Relaxed structures from a DFT study of Al at the (10-13)[1-210] symmetric tilt grain boundary in hcp Ru

They can include metastable forms and reference structures, such as a clean host or a free molecule. Learned potentials proposed many of the starting structures, and made any amorphous part.

A bicrystal and its third vector (AlRu131), relaxed in r2SCAN:
132
Lattice="8.1123 0 0 4.0562 8.2173 -0.0037 -0.0001 -0.0122 26.9558" pbc="T T T"
Ru 2.028 3.549 -0.002
Ru 4.732 3.549 -0.002
Ru 7.436 3.55 -0.003
Ru 4.733 7.321 -0.001
Ru 7.436 7.321 0
Ru 10.139 7.321 -0.001
Ru 2.028 1.07 1.258
Ru 4.732 1.07 1.258
Ru 7.436 1.071 1.258
Ru 3.38 5.482 1.336
Ru 6.085 5.485 1.334
Ru 8.787 5.485 1.334
Ru 3.38 3.082 2.324
Ru 6.083 3.08 2.326
Ru 8.789 3.08 2.326
Ru 4.731 7.541 2.618
Ru 7.436 7.541 2.621
Ru 10.141 7.541 2.618
Ru 4.73 5.1 3.573
Ru 7.436 5.099 3.577
Ru 10.142 5.1 3.573
Ru 2.028 1.347 3.841
Ru 4.732 1.347 3.841
Ru 7.436 1.345 3.844
Ru 6.082 7.102 4.818
Ru 8.79 7.102 4.818
Ru 11.492 7.102 4.821
Ru 3.38 3.326 5.02
Ru 6.085 3.339 4.999
Ru 8.788 3.339 4.999
Ru 0.676 0.888 6.041
Ru 3.38 0.888 6.042
Ru 6.084 0.888 6.041
Ru 4.733 5.331 6.227
Ru 7.436 5.329 6.232
Ru 10.14 5.331 6.227
Ru 2.028 2.893 7.247
Ru 4.732 2.893 7.247
Ru 7.436 2.891 7.245
Ru 6.08 7.327 7.437
Ru 8.792 7.327 7.437
Ru 11.492 7.32 7.457
Ru 3.38 4.877 8.482
Ru 6.086 4.885 8.475
Ru 8.787 4.885 8.475
Ru 0.677 1.114 8.652
Ru 3.38 1.115 8.677
Ru 6.083 1.114 8.652
Ru 4.74 6.876 9.642
Ru 7.436 6.897 9.647
Ru 10.132 6.876 9.642
Ru 2.02 3.13 9.894
Ru 4.74 3.13 9.894
Ru 7.436 3.123 9.911
Ru 2.024 0.687 10.845
Ru 4.737 0.687 10.845
Ru 7.436 0.684 10.849
Ru 6.062 5.109 11.142
Ru 8.81 5.109 11.142
Ru 3.38 5.122 11.163
Ru 3.38 2.698 12.148
Ru 6.086 2.718 12.15
Ru 8.787 2.718 12.15
Ru 4.685 7.134 12.217
Al 7.436 7.065 12.249
Ru 10.188 7.134 12.217
Ru 2.014 0.889 13.49
Ru 4.746 0.889 13.49
Ru 7.436 0.878 13.471
Ru 7.436 4.645 13.511
Ru 4.73 4.655 13.48
Ru 10.142 4.655 13.48
Ru 4.738 7.119 14.731
Ru 10.134 7.119 14.731
Ru 3.38 2.71 14.808
Ru 6.077 2.702 14.806
Ru 8.795 2.702 14.806
Ru 7.436 7.115 14.755
Ru 3.38 5.109 15.807
Ru 6.085 5.108 15.8
Ru 8.787 5.108 15.8
Ru 2.023 0.657 16.093
Ru 4.737 0.657 16.093
Ru 7.436 0.652 16.095
Ru 7.436 3.092 17.048
Ru 2.03 3.096 17.06
Ru 4.729 3.096 17.06
Ru 4.731 6.855 17.321
Ru 7.436 6.856 17.309
Ru 10.141 6.855 17.321
Ru 0.677 1.093 18.296
Ru 3.38 1.097 18.296
Ru 6.082 1.093 18.296
Ru 3.38 4.859 18.484
Ru 6.087 4.857 18.478
Ru 8.785 4.857 18.478
Ru 6.086 7.299 19.508
Ru 8.786 7.299 19.508
Ru 11.492 7.301 19.51
Ru 2.027 2.866 19.707
Ru 4.733 2.866 19.707
Ru 7.436 2.867 19.711
Ru 4.732 5.307 20.727
Ru 7.436 5.306 20.725
Ru 10.139 5.307 20.727
Ru 0.675 0.869 20.923
Ru 3.38 0.869 20.921
Ru 6.084 0.869 20.923
Ru 3.38 3.314 21.955
Ru 6.084 3.313 21.955
Ru 8.788 3.313 21.955
Ru 6.083 7.078 22.134
Ru 8.789 7.078 22.133
Ru 11.492 7.079 22.135
Ru 2.028 1.318 23.114
Ru 4.732 1.318 23.114
Ru 7.436 1.32 23.115
Ru 4.733 5.074 23.379
Ru 7.436 5.074 23.381
Ru 10.139 5.074 23.379
Ru 4.732 7.517 24.337
Ru 7.436 7.517 24.335
Ru 10.139 7.517 24.337
Ru 3.38 3.057 24.631
Ru 6.084 3.057 24.632
Ru 8.788 3.057 24.632
Ru 3.38 5.459 25.624
Ru 6.083 5.461 25.624
Ru 8.789 5.461 25.624
Ru 2.029 1.046 25.699
Ru 4.731 1.046 25.7
Ru 7.436 1.045 25.699

A bicrystal and its third vector (Ru132), relaxed in r2SCAN:
132
Lattice="8.1123 0 0 4.0562 8.2173 0 0 0 26.9589" pbc="T T T"
Ru 2.028 3.549 0
Ru 4.732 3.549 0
Ru 7.436 3.549 0
Ru 4.732 7.32 0
Ru 7.436 7.32 0
Ru 10.14 7.32 0
Ru 2.028 1.07 1.258
Ru 4.732 1.07 1.258
Ru 7.436 1.07 1.258
Ru 3.38 5.485 1.333
Ru 6.084 5.485 1.333
Ru 8.788 5.485 1.333
Ru 3.38 3.081 2.325
Ru 6.084 3.081 2.325
Ru 8.788 3.081 2.325
Ru 4.732 7.54 2.619
Ru 7.436 7.54 2.619
Ru 10.14 7.54 2.619
Ru 4.732 5.098 3.577
Ru 7.436 5.098 3.577
Ru 10.14 5.098 3.577
Ru 2.028 1.344 3.842
Ru 4.732 1.344 3.842
Ru 7.436 1.344 3.842
Ru 6.084 7.102 4.82
Ru 8.788 7.102 4.82
Ru 11.492 7.102 4.82
Ru 3.38 3.337 5.003
Ru 6.084 3.337 5.003
Ru 8.788 3.337 5.003
Ru 0.676 0.892 6.034
Ru 3.38 0.892 6.034
Ru 6.084 0.892 6.034
Ru 4.732 5.329 6.23
Ru 7.436 5.329 6.23
Ru 10.14 5.329 6.23
Ru 2.028 2.888 7.249
Ru 4.732 2.888 7.249
Ru 7.436 2.888 7.249
Ru 6.084 7.326 7.446
Ru 8.788 7.326 7.446
Ru 11.492 7.326 7.446
Ru 3.38 4.881 8.476
Ru 6.084 4.881 8.476
Ru 8.788 4.881 8.476
Ru 0.676 1.115 8.659
Ru 3.38 1.115 8.659
Ru 6.084 1.115 8.659
Ru 4.732 6.873 9.638
Ru 7.436 6.873 9.638
Ru 10.14 6.873 9.638
Ru 2.028 3.119 9.902
Ru 4.732 3.119 9.902
Ru 7.436 3.119 9.902
Ru 2.028 0.677 10.86
Ru 4.732 0.677 10.86
Ru 7.436 0.677 10.86
Ru 3.38 5.137 11.155
Ru 6.084 5.137 11.155
Ru 8.788 5.137 11.155
Ru 3.38 2.733 12.146
Ru 6.084 2.733 12.146
Ru 8.788 2.733 12.146
Ru 4.732 7.147 12.222
Ru 7.436 7.147 12.222
Ru 10.14 7.147 12.222
Ru 2.028 0.897 13.479
Ru 4.732 0.897 13.479
Ru 7.436 0.897 13.479
Ru 4.732 4.669 13.479
Ru 7.436 4.669 13.479
Ru 10.14 4.669 13.479
Ru 4.732 7.147 14.737
Ru 7.436 7.147 14.737
Ru 10.14 7.147 14.737
Ru 3.38 2.733 14.813
Ru 6.084 2.733 14.813
Ru 8.788 2.733 14.813
Ru 3.38 5.137 15.804
Ru 6.084 5.137 15.804
Ru 8.788 5.137 15.804
Ru 2.028 0.677 16.099
Ru 4.732 0.677 16.099
Ru 7.436 0.677 16.099
Ru 2.028 3.119 17.056
Ru 4.732 3.119 17.056
Ru 7.436 3.119 17.056
Ru 4.732 6.873 17.321
Ru 7.436 6.873 17.321
Ru 10.14 6.873 17.321
Ru 0.676 1.115 18.299
Ru 3.38 1.115 18.299
Ru 6.084 1.115 18.299
Ru 3.38 4.881 18.483
Ru 6.084 4.881 18.483
Ru 8.788 4.881 18.483
Ru 6.084 7.326 19.513
Ru 8.788 7.326 19.513
Ru 11.492 7.326 19.513
Ru 2.028 2.888 19.71
Ru 4.732 2.888 19.71
Ru 7.436 2.888 19.71
Ru 4.732 5.329 20.729
Ru 7.436 5.329 20.729
Ru 10.14 5.329 20.729
Ru 0.676 0.892 20.925
Ru 3.38 0.892 20.925
Ru 6.084 0.892 20.925
Ru 3.38 3.337 21.956
Ru 6.084 3.337 21.956
Ru 8.788 3.337 21.956
Ru 6.084 7.102 22.139
Ru 8.788 7.102 22.139
Ru 11.492 7.102 22.139
Ru 2.028 1.344 23.117
Ru 4.732 1.344 23.117
Ru 7.436 1.344 23.117
Ru 4.732 5.098 23.382
Ru 7.436 5.098 23.382
Ru 10.14 5.098 23.382
Ru 4.732 7.54 24.34
Ru 7.436 7.54 24.34
Ru 10.14 7.54 24.34
Ru 3.38 3.081 24.634
Ru 6.084 3.081 24.634
Ru 8.788 3.081 24.634
Ru 3.38 5.485 25.626
Ru 6.084 5.485 25.626
Ru 8.788 5.485 25.626
Ru 2.028 1.07 25.701
Ru 4.732 1.07 25.701
Ru 7.436 1.07 25.701

A bicrystal and its third vector (AlRu87), relaxed in r2SCAN:
88
Lattice="5.4082 0 -0.0008 1.352 8.2173 -0.0025 -0.0039 -0.0077 26.9507" pbc="T T T"
Ru 2.028 3.549 -0.004
Ru 4.731 3.549 -0.001
Ru 2.031 7.323 0.001
Ru 4.732 7.321 0.001
Ru 2.029 1.072 1.259
Ru 4.734 1.075 1.256
Ru 3.38 5.484 1.336
Ru 6.086 5.488 1.332
Ru 0.677 3.083 2.33
Ru 3.381 3.085 2.326
Ru 2.027 7.543 2.619
Ru 4.734 7.544 2.62
Ru 2.031 5.101 3.574
Ru 4.733 5.102 3.572
Ru 2.029 1.349 3.843
Ru 4.734 1.347 3.84
Ru 3.38 7.104 4.818
Ru 6.087 7.103 4.819
Ru 0.677 3.341 5
Ru 3.381 3.33 5.018
Ru 0.677 0.887 6.049
Ru 3.382 0.888 6.042
Ru 2.029 5.333 6.227
Ru 4.731 5.335 6.228
Ru 2.031 2.895 7.249
Ru 4.732 2.894 7.246
Ru 3.375 7.33 7.443
Ru 6.091 7.326 7.443
Ru 3.382 4.881 8.48
Ru 6.084 4.889 8.469
Ru 0.676 1.116 8.651
Ru 3.381 1.111 8.674
Ru 4.732 6.893 9.646
Ru 2.031 6.882 9.651
Ru 2.028 3.144 9.906
Ru 4.733 3.124 9.894
Ru 2.029 0.696 10.846
Ru 4.735 0.689 10.847
Ru 3.353 5.093 11.141
Ru 6.109 5.107 11.134
Ru 0.674 2.722 12.149
Ru 3.377 2.692 12.152
Ru 2.047 7.122 12.225
Al 4.745 7.074 12.244
Ru 1.994 0.906 13.494
Ru 4.753 0.905 13.494
Ru 2.024 4.669 13.467
Ru 4.729 4.652 13.508
Ru 2.015 7.127 14.727
Ru 0.672 2.706 14.799
Ru 3.371 2.715 14.804
Ru 4.722 7.122 14.75
Ru 3.373 5.113 15.797
Ru 6.075 5.117 15.798
Ru 2.016 0.66 16.095
Ru 4.727 0.666 16.091
Ru 2.022 3.101 17.054
Ru 4.722 3.106 17.054
Ru 2.02 6.869 17.321
Ru 4.724 6.867 17.307
Ru 0.666 1.104 18.291
Ru 3.372 1.108 18.295
Ru 3.375 4.867 18.479
Ru 6.074 4.866 18.474
Ru 3.373 7.308 19.505
Ru 6.075 7.307 19.505
Ru 2.02 2.876 19.706
Ru 4.725 2.877 19.706
Ru 2.02 5.316 20.723
Ru 4.724 5.317 20.726
Ru 0.669 0.88 20.92
Ru 3.373 0.878 20.918
Ru 0.669 3.322 21.952
Ru 3.372 3.324 21.954
Ru 3.373 7.088 22.132
Ru 6.077 7.086 22.13
Ru 2.021 1.326 23.11
Ru 4.724 1.328 23.112
Ru 2.02 5.083 23.376
Ru 4.726 5.083 23.377
Ru 2.02 7.527 24.333
Ru 4.725 7.527 24.332
Ru 0.669 3.069 24.628
Ru 3.374 3.069 24.629
Ru 3.372 5.47 25.623
Ru 6.078 5.47 25.622
Ru 2.021 1.058 25.698
Ru 4.726 1.058 25.698

A bicrystal and its third vector (Ru88), relaxed in r2SCAN:
88
Lattice="5.4082 0 0 1.352 8.2173 0 0 0 26.9546" pbc="T T T"
Ru 2.027 3.547 0
Ru 4.731 3.547 0
Ru 2.029 7.319 0
Ru 4.733 7.319 0
Ru 2.029 1.071 1.256
Ru 4.733 1.071 1.256
Ru 3.38 5.485 1.331
Ru 6.084 5.485 1.331
Ru 0.676 3.081 2.325
Ru 3.38 3.081 2.325
Ru 2.028 7.539 2.619
Ru 4.732 7.539 2.619
Ru 2.029 5.097 3.576
Ru 4.733 5.097 3.576
Ru 2.028 1.343 3.841
Ru 4.732 1.343 3.841
Ru 3.381 7.101 4.817
Ru 6.085 7.101 4.817
Ru 0.676 3.336 5.003
Ru 3.38 3.336 5.003
Ru 0.676 0.892 6.034
Ru 3.381 0.892 6.034
Ru 2.028 5.329 6.229
Ru 4.732 5.329 6.229
Ru 2.028 2.888 7.249
Ru 4.732 2.888 7.249
Ru 3.38 7.326 7.444
Ru 6.084 7.326 7.444
Ru 3.38 4.881 8.475
Ru 6.084 4.881 8.475
Ru 0.676 1.116 8.66
Ru 3.38 1.116 8.66
Ru 2.028 6.874 9.636
Ru 4.732 6.874 9.636
Ru 2.028 3.12 9.901
Ru 4.732 3.12 9.901
Ru 2.028 0.678 10.859
Ru 4.732 0.678 10.859
Ru 3.38 5.136 11.152
Ru 6.084 5.136 11.152
Ru 0.676 2.733 12.146
Ru 3.38 2.733 12.146
Ru 2.028 7.147 12.221
Ru 4.732 7.147 12.221
Ru 2.027 0.898 13.477
Ru 4.731 0.898 13.477
Ru 2.029 4.671 13.477
Ru 4.733 4.671 13.477
Ru 2.028 7.147 14.733
Ru 4.732 7.147 14.733
Ru 0.676 2.733 14.809
Ru 3.38 2.733 14.809
Ru 3.38 5.136 15.802
Ru 6.084 5.136 15.802
Ru 2.028 0.678 16.096
Ru 4.732 0.678 16.096
Ru 2.028 3.12 17.053
Ru 4.732 3.12 17.053
Ru 2.028 6.874 17.319
Ru 4.732 6.874 17.319
Ru 0.676 1.116 18.295
Ru 3.38 1.116 18.295
Ru 3.38 4.881 18.48
Ru 6.084 4.881 18.48
Ru 3.38 7.326 19.511
Ru 6.084 7.326 19.511
Ru 2.028 2.888 19.706
Ru 4.732 2.888 19.706
Ru 2.028 5.329 20.726
Ru 4.732 5.329 20.726
Ru 0.676 0.892 20.921
Ru 3.381 0.892 20.921
Ru 0.676 3.336 21.952
Ru 3.38 3.336 21.952
Ru 3.381 7.101 22.137
Ru 6.085 7.101 22.137
Ru 2.028 1.343 23.113
Ru 4.732 1.343 23.113
Ru 2.029 5.097 23.379
Ru 4.733 5.097 23.379
Ru 2.028 7.539 24.336
Ru 4.732 7.539 24.336
Ru 0.676 3.081 24.63
Ru 3.38 3.081 24.63
Ru 3.38 5.485 25.623
Ru 6.084 5.485 25.623
Ru 2.029 1.071 25.698
Ru 4.733 1.071 25.698

A bicrystal and its third vector (AlRu43), relaxed in r2SCAN:
44
Lattice="2.7041 0 0 -1.3521 8.2173 -0.0089 -0.0001 -0.0291 26.9343" pbc="T T T"
Ru 2.028 3.552 -0.006
Ru -0.676 7.326 0.002
Ru 2.028 1.075 1.26
Ru 0.676 5.487 1.335
Ru 0.676 3.087 2.329
Ru -0.676 7.546 2.62
Ru -0.676 5.107 3.57
Ru 2.028 1.354 3.842
Ru 0.676 7.107 4.819
Ru 0.676 3.338 5.01
Ru 0.676 0.886 6.052
Ru -0.676 5.336 6.225
Ru 2.028 2.898 7.247
Ru 0.676 7.326 7.445
Ru 0.676 4.891 8.478
Ru 0.676 1.113 8.66
Ru -0.676 6.909 9.648
Ru 2.028 3.146 9.891
Ru 2.028 0.703 10.832
Ru 0.676 5.084 11.137
Ru 0.676 2.682 12.148
Al -0.676 7.067 12.231
Ru 2.028 0.858 13.476
Ru -0.676 4.635 13.484
Ru -0.676 7.083 14.737
Ru 0.676 2.66 14.782
Ru 0.676 5.064 15.778
Ru 2.028 0.625 16.077
Ru 2.028 3.061 17.038
Ru -0.676 6.829 17.299
Ru 0.676 1.064 18.274
Ru 0.676 4.823 18.46
Ru 0.676 7.263 19.488
Ru 2.028 2.836 19.69
Ru -0.676 5.277 20.709
Ru 0.676 0.839 20.904
Ru 0.676 3.283 21.938
Ru 0.676 7.046 22.113
Ru 2.028 1.285 23.095
Ru -0.676 5.042 23.361
Ru -0.676 7.487 24.316
Ru 0.676 3.029 24.612
Ru 0.676 5.431 25.606
Ru 2.029 1.017 25.682

A bicrystal and its third vector (Ru44), relaxed in r2SCAN:
{"group": "Cmcm", "cell": {"a": 2.704, "b": 16.435, "c": 26.954}, "sites": [["Ru", "4c", 0, 0.3045, 0.25], ["Ru", "4c", 0, 0.4658, 0.75], ["Ru", "8f", 0, 0.047, 0.0644], ["Ru", "8f", 0, 0.0624, 0.1637], ["Ru", "8f", 0, 0.0838, 0.7006], ["Ru", "8f", 0, 0.1822, 0.5713], ["Ru", "8f", 0, 0.1957, 0.0262], ["Ru", "8f", 0, 0.2912, 0.1528], ["Ru", "8f", 0, 0.3152, 0.7034], ["Ru", "8f", 0, 0.3318, 0.6075], ["Ru", "8f", 0, 0.4257, 0.0189], ["Ru", "8f", 0, 0.4398, 0.1173]]}
